Relaxed surfaces of Bi4TeI (P-3m1)

Miller indices refer to the conventional cell with roughly a = 4.5 Å, c = 25.7 Å. A slab's termination, or an adsorbate's site, needn't be the most stable one. Unless it was free, the lattice is the bulk crystal's, which may come from another functional.

A (0001) slab (8 Bi, 2 I and 2 Te atoms), relaxed in r2SCAN+rVV10 with the first 6 atoms held:
12
Lattice="4.4307 0 0 -2.2153 3.8371 0 0 0 37.7854" pbc="T T F"
Bi 2.215 1.279 13.648
Bi 0 2.558 15.293
Te 0 0 17.978
Bi 2.215 1.279 19.647
I 0 2.558 21.712
Bi 0 0 24.678
I 2.215 1.279 7.285
Bi 0 2.558 9.309
Te 0 0 10.992
Bi 2.215 1.279 26.311
Bi 0 2.558 28.843
Bi 0 0 30.482

A (0001) slab (8 Bi, 2 I and 2 Te atoms), relaxed in r2SCAN+rVV10 with the first 6 atoms held:
12
Lattice="4.4307 0 0 -2.2153 3.8371 0 0 0 37.7854" pbc="T T F"
Bi 2.215 1.279 13.648
Bi 0 2.558 15.293
Te 0 0 17.978
Bi 2.215 1.279 19.647
I 0 2.558 21.712
Bi 0 0 24.678
I 2.215 1.279 7.229
Bi 0 2.558 9.255
Te 0 0 10.939
Bi 2.215 1.279 26.322
Bi 0 2.558 28.917
Bi 0 0 30.564

A (01-13) slab (24 Bi, 6 I and 6 Te atoms), relaxed in r2SCAN+rVV10 with the first 12 atoms held:
36
Lattice="4.4307 0 0 -2.2153 28.7009 0 0 0 24.4702" pbc="T T F"
Bi 2.215 7.306 10.745
Bi 2.215 19.351 11.056
Bi 0 2.805 11.319
Bi 0 14.963 11.581
Te 0 27.027 11.884
I 2.215 23.094 12.21
I 2.215 10.224 12.26
Te 0 6.291 12.586
Bi 0 18.355 12.889
Bi 2.215 1.812 13.151
Bi 2.215 13.967 13.414
Bi 2.215 26.011 13.725
Bi 2.215 0.564 7.53
Bi 0 17.475 7.454
Bi 2.215 13.813 7.985
I 0 20.294 8.017
Bi 0 2.969 8.051
Te 2.215 25.592 8.381
Te 2.215 4.928 8.909
I 0 8.622 8.88
Bi 2.215 16.7 9.404
Bi 0 0.072 9.613
Bi 0 12.582 9.625
Bi 0 24.624 10.111
Bi 0 8.693 14.36
Bi 0 20.735 14.845
Bi 2.215 4.544 14.857
Bi 2.215 16.618 15.066
I 0 24.696 15.591
Te 2.215 28.389 15.562
Te 2.215 7.726 16.09
Bi 2.215 1.648 16.42
I 0 13.024 16.454
Bi 2.215 19.505 16.486
Bi 0 4.053 16.941
Bi 0 15.842 17.016

A (11-23) slab (40 Bi, 10 I and 10 Te atoms), relaxed in r2SCAN+rVV10 with the first 24 atoms held:
60
Lattice="7.6742 0 0 3.8371 27.1183 0 0 0 25.6275" pbc="T T F"
Bi 6.395 26.83 10.868
Bi 3.837 9.353 11.02
I 5.116 18.47 11.039
Bi 8.953 10.95 11.423
Te 7.674 2.315 11.526
Bi 10.232 20.471 11.545
Bi 5.116 3.932 11.934
Te 7.674 22.089 11.954
Bi 6.395 13.454 12.056
I 2.558 5.934 12.441
Bi 3.837 15.051 12.46
Bi 5.116 24.692 12.612
Bi 10.232 26.287 13.015
Bi 7.674 8.81 13.167
I 8.953 17.927 13.187
Bi 5.116 10.407 13.571
Te 3.837 1.772 13.673
Bi 6.395 19.928 13.693
Bi 1.279 3.389 14.082
Te 3.837 21.546 14.102
Bi 2.558 12.911 14.204
I 6.395 5.391 14.588
Bi 7.674 14.508 14.608
Bi 8.953 24.149 14.76
Te 7.362 3.632 7.424
I 2.739 6.813 7.934
Bi 8.14 13.848 7.938
Bi 5.541 15.474 8.247
Bi 7.701 10.939 8.638
Bi 4.886 25.475 8.678
Bi 4.733 11.202 8.846
Bi 5.324 5.169 8.872
I 9.047 19.144 9.026
Bi 6.644 0.423 9.188
Te 3.627 2.724 9.483
Bi 6.468 21.32 9.495
Bi 1.277 4.614 9.619
Bi 3.434 13.825 9.65
Te 3.907 22.75 9.844
I 7.067 7.538 9.915
Bi 7.675 15.599 10.38
Bi 8.94 25.236 10.437
Bi 3.836 8.261 15.248
Bi 6.408 25.743 15.191
I 4.444 16.323 15.712
Te 7.605 1.11 15.783
Bi 8.078 10.036 15.978
Bi 10.234 19.247 16.008
Bi 5.043 2.541 16.133
Te 7.885 21.137 16.144
Bi 4.867 23.438 16.439
I 2.464 4.717 16.602
Bi 6.778 12.658 16.781
Bi 6.187 18.692 16.755
Bi 10.462 25.504 16.949
Bi 3.81 12.921 16.99
Bi 5.97 8.386 17.38
Bi 3.371 10.013 17.689
I 8.772 17.048 17.693
Te 4.149 20.229 18.204

A (11-23) slab (40 Bi, 10 I and 10 Te atoms), relaxed in r2SCAN+rVV10 with the first 24 atoms held:
60
Lattice="7.6742 0 0 3.8371 27.1183 0 0 0 25.6275" pbc="T T F"
Bi 6.395 26.83 10.868
Bi 3.837 9.353 11.02
I 5.116 18.47 11.039
Bi 8.953 10.95 11.423
Te 7.674 2.315 11.526
Bi 10.232 20.471 11.545
Bi 5.116 3.932 11.934
Te 7.674 22.089 11.954
Bi 6.395 13.454 12.056
I 2.558 5.934 12.441
Bi 3.837 15.051 12.46
Bi 5.116 24.692 12.612
Bi 10.232 26.287 13.015
Bi 7.674 8.81 13.167
I 8.953 17.927 13.187
Bi 5.116 10.407 13.571
Te 3.837 1.772 13.673
Bi 6.395 19.928 13.693
Bi 1.279 3.389 14.082
Te 3.837 21.546 14.102
Bi 2.558 12.911 14.204
I 6.395 5.391 14.588
Bi 7.674 14.508 14.608
Bi 8.953 24.149 14.76
Te 7.373 3.62 7.415
Bi 8.138 13.819 7.93
I 2.732 6.829 7.967
Bi 5.538 15.445 8.239
Bi 7.71 10.907 8.647
Bi 4.887 25.469 8.678
Bi 4.742 11.181 8.835
Bi 5.323 5.148 8.856
I 9.06 19.169 9.011
Bi 6.638 0.414 9.196
Bi 6.518 21.415 9.446
Te 3.621 2.723 9.482
Bi 1.267 4.607 9.62
Bi 3.431 13.798 9.67
Te 3.923 22.763 9.846
I 7.039 7.542 9.914
Bi 7.67 15.601 10.364
Bi 8.936 25.227 10.44
Bi 6.412 25.753 15.188
Bi 3.841 8.26 15.263
I 4.472 16.319 15.713
Te 7.588 1.098 15.781
Bi 8.08 10.063 15.958
Bi 10.245 19.253 16.008
Te 7.89 21.137 16.145
Bi 4.994 2.446 16.182
Bi 4.873 23.447 16.431
I 2.451 4.692 16.616
Bi 6.769 12.68 16.792
Bi 6.188 18.713 16.771
Bi 10.461 25.51 16.949
Bi 3.801 12.954 16.98
Bi 5.973 8.416 17.388
Bi 3.373 10.042 17.697
I 8.779 17.032 17.66
Te 4.138 20.241 18.213

A (10-13) slab (24 Bi, 6 I and 6 Te atoms), relaxed in r2SCAN+rVV10 with the first 14 atoms held:
36
Lattice="4.4307 0 0 2.2153 28.7009 0 0 0 24.9101" pbc="T T F"
Te 2.215 19.332 10.745
Bi 4.431 22.305 10.65
Bi 4.431 17.291 11.247
Bi 4.431 11.656 11.573
I 2.215 14.886 11.591
Bi 2.215 9.634 12.084
Bi 4.431 6.755 12.22
I 4.431 1.503 12.713
Bi 2.215 4.733 12.73
Bi 4.431 27.8 13.056
Te 2.215 25.758 13.558
Bi 4.431 22.785 13.653
Bi 2.215 20.766 14.165
Te 4.431 17.793 14.26
Te 4.43 21.303 7.624
Bi 2.214 19.281 7.724
I 4.43 16.817 7.77
Bi 4.431 11.732 8.58
Bi 2.215 13.805 8.595
Bi 2.217 8.686 9.012
Bi 4.433 6.67 9.114
I 2.215 3.046 9.211
Bi 4.43 0.736 9.549
Te 4.43 27.395 10.121
Bi 2.216 24.355 10.428
Bi 2.215 15.755 14.903
Bi 2.217 9.744 15.19
I 4.431 13.457 15.183
Bi 4.432 7.73 15.29
Bi 4.431 2.644 15.734
Bi 2.216 4.708 15.728
I 4.432 28.316 16.46
Bi 2.216 25.84 16.625
Te 4.432 23.825 16.663
Bi 2.218 20.531 17.19
Bi 4.434 18.471 17.311

A (10-14) slab (64 Bi, 16 I and 16 Te atoms), relaxed in r2SCAN+rVV10 with the first 24 atoms held:
96
Lattice="8.8614 0 0 0 30.4434 0 0 0 27.9379" pbc="T T F"
Bi 2.215 8.087 13.794
Bi 6.646 8.087 13.794
Bi 0 20.836 13.831
Bi 4.431 20.836 13.831
Bi 0 25.886 13.817
Bi 4.431 25.886 13.817
I 2.215 28.314 13.753
I 6.646 28.314 13.753
Bi 2.215 3.144 13.87
Bi 6.646 3.144 13.87
Te 0 15.807 13.857
Te 4.431 15.807 13.857
Bi 0 1.077 14.144
Bi 4.431 1.077 14.144
Bi 0 6.02 14.068
Bi 4.431 6.02 14.068
Bi 2.215 13.722 14.121
Bi 6.646 13.722 14.121
Bi 2.215 18.771 14.107
Bi 6.646 18.771 14.107
Te 2.215 23.8 14.08
Te 6.646 23.8 14.08
I 0 11.294 14.184
I 4.431 11.294 14.184
Te 8.838 20.01 7.062
Te 4.472 19.968 7.274
Bi 5.056 8.267 7.39
Bi 8.224 8.269 7.399
I 0.037 15.449 7.545
I 4.375 15.558 7.479
Bi 6.62 18.006 7.585
Bi 0.639 5.494 7.703
Bi 3.776 5.499 7.713
Bi 2.325 17.995 7.665
Bi 7.915 22.779 7.652
Bi 1.952 23.771 7.987
Bi 2.067 26.571 9.479
I 8.841 29.837 9.943
Bi 4.486 9.643 10.034
Bi 8.788 9.647 10.045
I 4.312 29.938 10.027
Bi 6.806 22.654 10.518
Bi 0.043 4.957 10.631
Bi 4.368 4.951 10.648
Te 2.264 17.789 10.645
Te 6.676 17.769 10.594
Bi 0.024 15.643 10.736
Bi 4.499 20.642 10.74
Bi 6.543 28.151 10.746
Bi 6.64 2.909 10.783
Bi 2.208 7.746 10.773
Bi 6.637 7.679 10.837
I 6.646 13.256 10.756
Bi 4.47 15.635 10.816
Bi 0.101 20.592 10.845
Bi 2.275 22.692 10.795
Te 4.515 25.564 10.795
Bi 2.198 2.849 10.854
I 2.262 13.214 10.857
Te 8.594 25.555 10.878
Te 6.375 14.064 17.049
Bi 4.434 1.49 17.1
Bi 8.855 6.318 17.083
Bi 0.051 16.914 17.146
Bi 6.749 19.026 17.092
Bi 2.249 23.988 17.129
I 0.003 26.378 17.148
I 4.473 26.386 17.112
Bi 0.006 1.419 17.165
Bi 4.438 6.257 17.154
Bi 4.313 11.467 17.193
Te 2.298 14.05 17.157
Bi 2.276 18.965 17.202
Bi 6.672 23.969 17.201
Bi 2.161 4.222 17.311
Bi 6.698 4.204 17.287
Te 0.06 21.837 17.326
Te 4.443 21.84 17.326
Bi 4.589 16.967 17.422
I 2.088 9.658 17.873
Bi 2.286 29.962 17.893
Bi 6.585 29.969 17.905
I 6.611 9.82 18.083
Bi 8.702 13.035 18.454
Bi 8.582 15.836 19.954
Bi 1.566 3.672 20.237
Bi 7.29 3.665 20.223
Bi 5.683 16.823 20.292
Bi 0.103 21.606 20.298
Bi 4.391 21.611 20.335
I 6.65 24.179 20.366
Bi 2.846 0.898 20.539
I 2.154 24.039 20.494
Bi 6.014 0.898 20.552
Te 2.24 19.637 20.657
Te 6.598 19.594 20.869

A (10-17) slab (32 Bi, 8 I and 8 Te atoms), relaxed in r2SCAN+rVV10 with the first 19 atoms held:
48
Lattice="4.4307 0 0 2.2153 37.5855 0 0 0 24.7527" pbc="T T F"
Bi 2.215 28.273 10.638
I 2.215 3.272 10.695
Bi 4.431 30.339 10.921
Te 2.215 18.102 11.219
Bi 4.431 5.63 11.276
Bi 4.431 20.184 11.517
Te 2.215 7.711 11.574
Bi 2.215 33.06 11.872
I 2.215 22.542 12.097
Bi 4.431 35.126 12.155
Bi 4.431 10.503 12.598
Bi 2.215 12.568 12.879
Bi 4.431 25.531 13.322
I 4.431 0.53 13.379
Bi 2.215 27.597 13.605
Te 4.431 15.36 13.903
Bi 2.215 2.888 13.96
Bi 2.215 17.441 14.201
Te 4.431 4.969 14.258
Bi 4.431 16.052 7.444
Bi 2.215 18.023 7.829
Bi 4.431 31.355 8.022
I 4.431 6.114 8.135
Bi 2.215 8.619 8.614
Te 4.431 20.889 8.641
Bi 2.215 33.283 8.587
Bi 2.215 22.984 8.887
Te 4.431 10.519 9.084
Bi 4.431 36.083 9.305
I 4.431 25.283 9.37
Bi 2.215 13.279 9.928
Bi 4.431 0.388 10.085
Bi 4.431 15.283 10.399
Bi 4.431 30.438 14.361
Bi 2.215 7.699 14.81
I 4.431 19.683 14.902
Bi 2.215 32.425 14.891
Bi 2.215 22.625 15.381
Bi 4.431 9.613 15.495
Bi 4.431 24.534 16.146
I 4.431 35.513 16.131
Te 2.215 12.473 16.446
Bi 4.431 0.244 16.573
Bi 4.431 14.43 16.774
Bi 2.215 27.454 16.827
Te 2.215 2.326 16.872
Bi 4.431 29.417 17.273
I 2.215 16.865 17.425

A (21-31) slab (64 Bi, 16 I and 16 Te atoms), relaxed in r2SCAN+rVV10 with the first 36 atoms held:
96
Lattice="11.7225 0 0 4.1866 26.3313 0 0 0 25.7297" pbc="T T F"
Te 10.885 3.262 10.886
Bi 8.373 11.623 10.863
Bi 5.861 20.897 10.89
Bi 1.675 0.555 11.221
Bi 10.885 9.952 11.255
I 8.373 18.809 11.259
I 1.675 6.964 11.574
Bi 10.885 15.82 11.579
Bi 8.373 25.217 11.613
Bi 4.187 4.875 11.943
Te 10.885 22.51 11.948
Bi 13.397 14.149 11.971
Te 6.699 3.183 12.334
Bi 4.187 11.543 12.311
Bi 13.397 20.817 12.338
Bi 9.211 0.475 12.669
Bi 6.699 9.872 12.703
I 4.187 18.729 12.707
I 9.211 6.884 13.022
Bi 6.699 15.741 13.027
Bi 4.187 25.137 13.061
Bi 11.722 4.795 13.391
Bi 9.211 14.069 13.419
Te 6.699 22.43 13.396
Te 2.512 3.103 13.782
Bi 11.722 11.464 13.759
Bi 9.211 20.737 13.786
Bi 5.024 0.395 14.117
Bi 2.512 9.792 14.151
I 11.722 18.649 14.155
I 5.024 6.804 14.47
Bi 2.512 15.661 14.475
Bi 11.722 25.058 14.509
Bi 7.536 4.716 14.839
Te 14.234 22.35 14.844
Bi 5.024 13.989 14.867
I 4.205 1.781 5.849
Bi 11.051 15.553 7.09
Bi 5.003 4.201 7.476
Bi 5.096 11.856 7.638
Bi 13.366 13.729 7.606
Bi 8.238 25.275 7.67
Bi 10.879 1.07 7.775
Te 11.844 23.044 7.88
Te 7.607 3.13 8.015
I 11.925 18.014 8.4
Bi 0.599 3.749 8.455
I 10.043 6.909 8.602
I 4.82 18.969 8.6
Bi 13.793 20.973 8.735
Bi 7.064 9.896 8.791
Te 7.589 22.474 8.835
Bi 5.324 25.285 8.751
Bi 9.522 14.298 9.4
Bi 10.297 21.189 9.385
I 5.641 6.557 9.533
Te 3.318 2.936 9.596
Bi 2.966 15.597 9.573
Bi 5.817 0.522 9.653
Bi 3.987 9.933 9.69
Bi 7.067 16.031 9.833
Bi 12.989 25.759 9.766
Bi 12.928 11.68 9.923
Bi 5.272 13.701 10.016
Bi 8.412 4.939 10.246
Te 15.102 22.725 10.728
Te 10.017 2.888 15.002
Bi 4.985 20.673 15.484
Bi 8.125 11.911 15.714
Bi 12.192 13.933 15.807
Bi 6.33 9.582 15.896
Bi 9.41 15.679 16.04
Bi 4.595 26.184 15.963
Te 10.079 22.676 16.133
Bi 7.581 25.091 16.076
Bi 10.431 10.015 16.157
I 7.756 19.056 16.196
Bi 3.1 4.424 16.345
Bi 3.875 11.315 16.33
Te 5.808 3.139 16.895
Bi 6.333 15.717 16.938
Bi 8.073 0.328 16.979
Bi 11.326 4.64 16.995
I 8.577 6.643 17.129
I 3.354 18.703 17.127
I 1.473 7.598 17.33
Bi 12.798 21.864 17.275
Te 5.79 22.482 17.715
Te 1.553 2.568 17.849
Bi 14.241 24.542 17.955
Bi 5.16 0.338 18.059
Bi 11.754 11.884 18.124
Bi 8.301 13.756 18.092
Bi 8.394 21.412 18.254
Bi 2.346 10.06 18.64
I 9.192 23.831 19.881

A (21-31) slab (64 Bi, 16 I and 16 Te atoms), relaxed in r2SCAN+rVV10 with the first 36 atoms held:
96
Lattice="11.7225 0 0 4.1866 26.3313 0 0 0 25.7297" pbc="T T F"
Te 10.885 3.262 10.886
Bi 8.373 11.623 10.863
Bi 5.861 20.897 10.89
Bi 1.675 0.555 11.221
Bi 10.885 9.952 11.255
I 8.373 18.809 11.259
I 1.675 6.964 11.574
Bi 10.885 15.82 11.579
Bi 8.373 25.217 11.613
Bi 4.187 4.875 11.943
Te 10.885 22.51 11.948
Bi 13.397 14.149 11.971
Te 6.699 3.183 12.334
Bi 4.187 11.543 12.311
Bi 13.397 20.817 12.338
Bi 9.211 0.475 12.669
Bi 6.699 9.872 12.703
I 4.187 18.729 12.707
I 9.211 6.884 13.022
Bi 6.699 15.741 13.027
Bi 4.187 25.137 13.061
Bi 11.722 4.795 13.391
Bi 9.211 14.069 13.419
Te 6.699 22.43 13.396
Te 2.512 3.103 13.782
Bi 11.722 11.464 13.759
Bi 9.211 20.737 13.786
Bi 5.024 0.395 14.117
Bi 2.512 9.792 14.151
I 11.722 18.649 14.155
I 5.024 6.804 14.47
Bi 2.512 15.661 14.475
Bi 11.722 25.058 14.509
Bi 7.536 4.716 14.839
Te 14.234 22.35 14.844
Bi 5.024 13.989 14.867
I 4.165 1.78 5.851
Bi 11.06 15.588 7.095
Bi 4.994 4.204 7.48
Bi 13.365 13.747 7.614
Bi 5.101 11.829 7.65
Bi 8.222 25.317 7.66
Bi 10.894 1.153 7.761
Te 11.85 23.08 7.931
Te 7.6 3.122 8.007
I 11.939 18.028 8.442
Bi 0.61 3.829 8.478
I 10.06 6.844 8.547
I 4.812 18.968 8.599
Bi 13.793 20.979 8.745
Bi 5.304 25.335 8.724
Bi 7.061 9.871 8.819
Te 7.573 22.5 8.847
Bi 9.539 14.293 9.39
Bi 10.26 21.212 9.384
I 5.633 6.555 9.518
Te 3.32 2.946 9.607
Bi 2.973 15.601 9.584
Bi 5.812 0.537 9.658
Bi 3.955 9.929 9.709
Bi 12.988 25.786 9.75
Bi 7.076 16.02 9.829
Bi 12.925 11.672 9.906
Bi 5.278 13.696 10.01
Bi 8.404 4.923 10.24
Te 15.109 22.727 10.737
Te 10.01 2.885 14.993
Bi 4.993 20.689 15.49
Bi 8.119 11.917 15.72
Bi 12.195 13.94 15.824
Bi 6.321 9.593 15.9
Bi 9.442 15.683 16.021
Bi 4.595 26.158 15.98
Bi 10.424 10.011 16.146
Te 10.077 22.667 16.123
Bi 7.585 25.075 16.071
I 7.765 19.057 16.211
Bi 3.138 4.401 16.346
Bi 3.858 11.32 16.34
Te 5.824 3.112 16.883
Bi 6.336 15.741 16.911
Bi 8.093 0.278 17.006
Bi 11.326 4.634 16.984
I 8.585 6.644 17.131
I 3.337 18.768 17.182
I 1.458 7.584 17.287
Bi 12.787 21.783 17.252
Te 5.797 22.49 17.723
Te 1.548 2.532 17.798
Bi 14.226 24.459 17.969
Bi 5.176 0.295 18.069
Bi 11.755 11.866 18.116
Bi 8.296 13.784 18.079
Bi 8.403 21.408 18.25
Bi 2.337 10.025 18.635
I 9.233 23.832 19.878

A (10-13) slab (24 Bi, 6 I and 6 Te atoms), relaxed in r2SCAN+rVV10 with the first 14 atoms held:
36
Lattice="4.4307 0 0 2.2153 28.7009 0 0 0 24.869" pbc="T T F"
Bi 4.431 11.173 10.609
Bi 2.215 8.294 10.745
I 2.215 3.042 11.238
Bi 4.431 6.272 11.256
Bi 4.431 0.638 11.581
Te 4.431 27.297 12.084
Bi 2.215 24.324 12.179
Bi 4.431 22.305 12.691
Te 2.215 19.332 12.785
Bi 4.431 17.291 13.288
Bi 4.431 11.656 13.613
I 2.215 14.886 13.631
Bi 2.215 9.634 14.124
Bi 4.431 6.755 14.26
Bi 4.431 10.39 7.577
Bi 2.215 8.334 7.693
I 4.431 4.84 8.015
Bi 2.215 2.425 8.149
Te 4.431 0.38 8.546
Bi 2.215 24.19 9.146
Bi 4.431 26.229 9.076
Te 4.431 21.128 9.457
Bi 2.215 19.177 9.633
I 4.431 16.649 10.101
Bi 2.215 13.268 10.444
Bi 2.215 4.661 14.425
I 4.431 1.279 14.768
Bi 4.431 27.452 15.236
Te 2.215 25.502 15.412
Bi 4.431 22.44 15.723
Bi 2.215 20.4 15.793
Te 4.431 17.548 16.323
Bi 2.215 15.503 16.72
I 4.431 13.088 16.854
Bi 2.215 9.594 17.176
Bi 4.431 7.538 17.292

A (10-16) slab (32 Bi, 8 I and 8 Te atoms), relaxed in r2SCAN+rVV10 with the first 20 atoms held:
48
Lattice="4.4307 0 0 0 34.9466 0 0 0 25.9248" pbc="T T F"
Te 2.215 14.613 10.652
Bi 0 32.514 11.026
Bi 2.215 34.596 11.149
Bi 0 17.476 11.458
Bi 2.215 19.556 11.58
Bi 0 2.435 11.889
Bi 2.215 4.517 12.012
Te 0 22.418 12.386
Bi 2.215 24.516 12.523
I 0 26.912 12.921
I 0 7.591 13.003
Bi 2.215 9.987 13.401
Te 0 12.085 13.538
Bi 2.215 29.986 13.913
Bi 0 32.068 14.036
Bi 2.215 14.948 14.345
Bi 0 17.028 14.466
Bi 2.215 34.854 14.775
Bi 0 1.99 14.899
Te 2.215 19.891 15.273
I 0 12.815 7.215
Bi 2.215 15.356 7.725
Te 0 17.313 7.879
Bi 2.215 0.446 8.194
Bi 0 2.419 8.624
Bi 2.215 20.204 8.634
Bi 2.215 5.323 9.126
Bi 0 22.188 9.085
Te 2.215 25.047 9.609
Bi 0 27.15 9.682
Bi 0 7.283 9.751
I 2.215 10.233 9.955
I 2.215 29.474 10.005
Bi 0 12.553 10.347
Bi 0 21.951 15.578
I 2.215 5.029 15.92
I 2.215 24.27 15.97
Bi 0 7.354 16.243
Bi 0 27.221 16.174
Te 2.215 9.456 16.316
Bi 0 12.315 16.84
Bi 2.215 29.181 16.799
Bi 2.215 14.3 17.29
Bi 0 32.085 17.301
Bi 2.215 34.057 17.731
Te 0 17.19 18.046
Bi 2.215 19.147 18.2
I 0 21.689 18.71

A (11-20) slab (40 Bi, 10 I and 10 Te atoms), relaxed in r2SCAN+rVV10:
60
Lattice="7.6742 0 0 0 26.2913 0 0 0 23.3214" pbc="T T F"
I 6.252 6.88 7.005
I 1.422 19.412 7.005
Te 3.72 3.299 7.322
Bi 1.122 4.652 7.252
Bi 6.552 21.639 7.252
Te 3.955 22.993 7.322
Bi 6.509 0.903 7.399
Bi 1.719 11.841 7.359
Bi 5.955 14.451 7.359
Bi 1.165 25.389 7.399
Bi 3.909 9.986 8.279
Bi 3.765 16.306 8.279
I 2.208 6.98 8.791
I 5.467 19.311 8.791
Bi 4.972 5.128 9.274
Bi 0.077 10.279 9.298
Bi 7.597 16.013 9.298
Bi 2.702 21.163 9.274
Bi 2.57 0.838 9.389
Bi 5.104 25.454 9.389
Bi 5.456 12.246 9.485
Bi 2.218 14.045 9.485
Te 7.48 3.35 9.586
Te 0.194 22.941 9.586
Bi 6.398 0.771 11.661
Te 3.665 3.578 11.661
Bi 1.103 5.191 11.661
I 6.194 7.25 11.661
Bi 3.894 10.245 11.661
Bi 1.319 11.727 11.661
Bi 6.356 14.564 11.661
Bi 3.78 16.046 11.661
I 1.48 19.042 11.661
Bi 6.571 21.1 11.661
Te 4.009 22.713 11.661
Bi 1.276 25.52 11.661
Te 7.48 3.35 13.736
Te 0.194 22.941 13.736
Bi 5.456 12.246 13.836
Bi 2.218 14.045 13.836
Bi 2.57 0.838 13.932
Bi 5.104 25.454 13.932
Bi 4.972 5.128 14.047
Bi 0.077 10.279 14.024
Bi 7.597 16.013 14.024
Bi 2.702 21.163 14.047
I 2.208 6.98 14.53
I 5.467 19.311 14.53
Bi 3.909 9.986 15.042
Bi 3.765 16.306 15.042
Bi 6.509 0.903 15.922
Bi 1.165 25.389 15.922
Te 3.72 3.299 15.999
Bi 1.719 11.841 15.962
Bi 5.955 14.451 15.962
Te 3.955 22.993 15.999
Bi 1.122 4.652 16.069
Bi 6.552 21.639 16.069
I 6.252 6.88 16.316
I 1.422 19.412 16.316

A (11-20) slab (64 Bi, 16 I and 16 Te atoms), relaxed in r2SCAN+rVV10:
96
Lattice="7.6742 0 0 0 26.2913 0 0 0 29.9674" pbc="T T F"
Bi 6.441 0.881 6.711
Bi 1.233 25.41 6.711
I 5.898 6.572 6.903
I 1.776 19.72 6.903
Bi 0.348 3.687 6.984
Bi 7.326 22.605 6.984
Te 3.222 3.061 7.117
Te 4.452 23.23 7.117
Bi 1.497 11.694 7.678
Bi 6.177 14.597 7.678
Bi 3.942 10.185 8.627
Bi 3.732 16.107 8.627
Bi 4.475 4.977 9.049
Bi 3.199 21.314 9.049
I 1.999 6.891 9.102
I 5.675 19.4 9.102
Bi 2.414 0.582 9.208
Bi 5.26 25.71 9.208
Te 7.124 3.287 9.69
Bi 7.504 10.284 9.747
Bi 5.455 12.505 9.732
Bi 2.22 13.786 9.732
Bi 0.17 16.008 9.747
Te 0.55 23.004 9.69
I 5.964 7.075 11.474
I 1.71 19.216 11.474
Te 3.406 3.396 11.623
Bi 0.897 5.134 11.563
Bi 6.777 21.157 11.563
Te 4.269 22.895 11.623
Bi 6.386 0.783 11.738
Bi 3.494 9.728 11.674
Bi 4.18 16.563 11.674
Bi 1.288 25.509 11.738
Bi 1.19 11.589 12.112
Bi 6.485 14.703 12.112
Bi 4.879 11.635 13.67
Bi 2.795 14.656 13.67
Bi 4.733 5.054 13.775
Bi 2.941 21.237 13.775
Bi 2.58 0.835 13.911
Te 7.35 3.467 13.858
I 2.204 7.109 13.913
I 5.47 19.182 13.913
Te 0.324 22.825 13.858
Bi 5.094 25.456 13.911
Bi 7.356 9.947 14.14
Bi 0.318 16.344 14.14
Bi 3.519 9.947 15.828
Bi 4.156 16.344 15.828
Bi 6.417 0.835 16.056
Te 3.513 3.467 16.109
I 6.041 7.109 16.055
I 1.633 19.182 16.055
Te 4.161 22.825 16.109
Bi 1.257 25.456 16.056
Bi 0.896 5.054 16.192
Bi 6.778 21.237 16.192
Bi 1.042 11.635 16.298
Bi 6.632 14.656 16.298
Bi 5.027 11.589 17.856
Bi 2.647 14.703 17.856
Bi 2.549 0.783 18.23
Bi 5.125 25.509 18.23
Te 7.243 3.396 18.344
Bi 7.331 9.728 18.294
Bi 0.343 16.563 18.294
Te 0.431 22.895 18.344
Bi 4.734 5.134 18.404
Bi 2.94 21.157 18.404
I 2.127 7.075 18.493
I 5.548 19.216 18.493
Bi 3.667 10.284 20.22
Bi 1.618 12.505 20.235
Bi 6.057 13.786 20.235
Bi 4.007 16.008 20.22
Te 3.287 3.287 20.277
Te 4.387 23.004 20.277
Bi 6.251 0.582 20.759
Bi 1.423 25.71 20.759
Bi 0.638 4.977 20.918
I 5.836 6.891 20.865
I 1.838 19.4 20.865
Bi 7.036 21.314 20.918
Bi 0.105 10.185 21.341
Bi 7.569 16.107 21.341
Bi 5.334 11.694 22.29
Bi 2.34 14.597 22.29
Te 7.059 3.061 22.85
Te 0.615 23.23 22.85
Bi 4.185 3.687 22.983
Bi 3.489 22.605 22.983
I 2.061 6.572 23.064
I 5.613 19.72 23.064
Bi 2.604 0.881 23.257
Bi 5.071 25.41 23.257
